Relaxed structures: V8Al4CN3

The amount of Fe in V8Al4CN3 was varied, by putting it in place of one Al atom (site 2 of 2) in cells of 48 and 16 atoms. In each cell the atoms and the lattice relaxed.

V8Al4CN3 (P-3m1), relaxed in PBEsol:
{"group": "P-3m1", "cell": {"a": 2.857, "c": 25.971}, "sites": [["Al", "2d", "1/3", "2/3", 0.3753], ["Al", "2d", "1/3", "2/3", 0.8742], ["C", "1a", 0, 0, 0], ["N", "1b", 0, 0, 0.5], ["N", "2c", 0, 0, 0.2506], ["V", "2d", "1/3", "2/3", 0.0432], ["V", "2d", "1/3", "2/3", 0.2086], ["V", "2d", "1/3", "2/3", 0.5421], ["V", "2d", "1/3", "2/3", 0.7074]]}

V8Al4CN3 (P-3m1), relaxed in HSE06:
{"group": "P-3m1", "cell": {"a": 2.846, "c": 25.919}, "sites": [["Al", "2d", "1/3", "2/3", 0.3753], ["Al", "2d", "1/3", "2/3", 0.8741], ["C", "1a", 0, 0, 0], ["N", "1b", 0, 0, 0.5], ["N", "2c", 0, 0, 0.2506], ["V", "2d", "1/3", "2/3", 0.0432], ["V", "2d", "1/3", "2/3", 0.2083], ["V", "2d", "1/3", "2/3", 0.5423], ["V", "2d", "1/3", "2/3", 0.7071]]}

Fe substituting for Al (site 2 of 2) in V8Al4CN3 (P-3m1), 8.33% Fe, spin-polarized, relaxed in r2SCAN (doubtful):
{"group": "P31m", "cell": {"a": 4.939, "c": 26.27}, "sites": [["Al", "1a", 0, 0, 0.6249], ["Al", "2b", "1/3", "2/3", 0.1255], ["Al", "2b", "1/3", "2/3", 0.6249], ["Al", "3c", 0, 0.333, 0.3749], ["Al", "3c", 0, 0.3333, 0.8745], ["C", "3c", 0, 0.6656, 0.0004], ["Fe", "1a", 0, 0, 0.1261], ["N", "3c", 0, 0.6653, 0.2497], ["N", "3c", 0, 0.6666, 0.7497], ["N", "3c", 0, 0.6669, 0.5001], ["V", "1a", 0, 0, 0.2927], ["V", "1a", 0, 0, 0.4568], ["V", "1a", 0, 0, 0.7926], ["V", "1a", 0, 0, 0.9571], ["V", "2b", "1/3", "2/3", 0.2926], ["V", "2b", "1/3", "2/3", 0.4572], ["V", "2b", "1/3", "2/3", 0.7927], ["V", "2b", "1/3", "2/3", 0.957], ["V", "3c", 0, 0.3304, 0.0435], ["V", "3c", 0, 0.3308, 0.2073], ["V", "3c", 0, 0.3333, 0.7069], ["V", "3c", 0, 0.3334, 0.5429]]}

Fe substituting for Al (site 2 of 2) in V8Al4CN3 (P-3m1), 8.33% Fe, spin-polarized, relaxed in PBEsol:
{"group": "P31m", "cell": {"a": 4.932, "c": 25.996}, "sites": [["Al", "1a", 0, 0, 0.6248], ["Al", "2b", "1/3", "2/3", 0.1259], ["Al", "2b", "1/3", "2/3", 0.6248], ["Al", "3c", 0, 0.333, 0.3747], ["Al", "3c", 0, 0.3331, 0.8747], ["C", "3c", 0, 0.6649, 0.0009], ["Fe", "1a", 0, 0, 0.1257], ["N", "3c", 0, 0.6645, 0.2496], ["N", "3c", 0, 0.6666, 0.4997], ["N", "3c", 0, 0.6667, 0.7497], ["V", "1a", 0, 0, 0.2916], ["V", "1a", 0, 0, 0.4573], ["V", "1a", 0, 0, 0.7922], ["V", "1a", 0, 0, 0.9579], ["V", "2b", "1/3", "2/3", 0.292], ["V", "2b", "1/3", "2/3", 0.4573], ["V", "2b", "1/3", "2/3", 0.7922], ["V", "2b", "1/3", "2/3", 0.9576], ["V", "3c", 0, 0.3291, 0.0438], ["V", "3c", 0, 0.3291, 0.2077], ["V", "3c", 0, 0.3332, 0.5422], ["V", "3c", 0, 0.3333, 0.7074]]}

Fe substituting for Al (site 2 of 2) in V8Al4CN3 (P-3m1), 25% Fe, spin-polarized, relaxed in r2SCAN:
16
Lattice="2.8483 0 0 -1.4242 2.4667 0 0 0 26.0308" pbc="T T T"
V 0 1.644 1.049
Al 1.424 0.822 3.204
V 0 1.644 5.354
N 0 0 6.484
V 1.424 0.822 7.614
Al 0 1.644 9.765
V 1.424 0.822 11.916
N 0 0 13.047
V 0 1.644 14.178
Al 1.424 0.822 16.332
V 0 1.644 18.493
N 0 0 19.615
V 1.424 0.822 20.735
Fe 0 1.644 22.749
V 1.424 0.822 24.792
C 0 0 25.936

Fe substituting for Al (site 2 of 2) in V8Al4CN3 (P-3m1), 25% Fe, spin-polarized, relaxed in PBEsol:
16
Lattice="2.8353 0 0 -1.4177 2.4555 0 0 0 25.6536" pbc="T T T"
V 0 1.637 0.966
Al 1.418 0.818 3.111
V 0 1.637 5.261
N 0 0 6.367
V 1.418 0.818 7.473
Al 0 1.637 9.622
V 1.418 0.818 11.773
N 0 0 12.88
V 0 1.637 13.987
Al 1.418 0.818 16.142
V 0 1.637 18.302
N 0 0 19.403
V 1.418 0.818 20.519
Fe 0 1.637 22.424
V 1.418 0.818 24.338
C 0 0 25.486
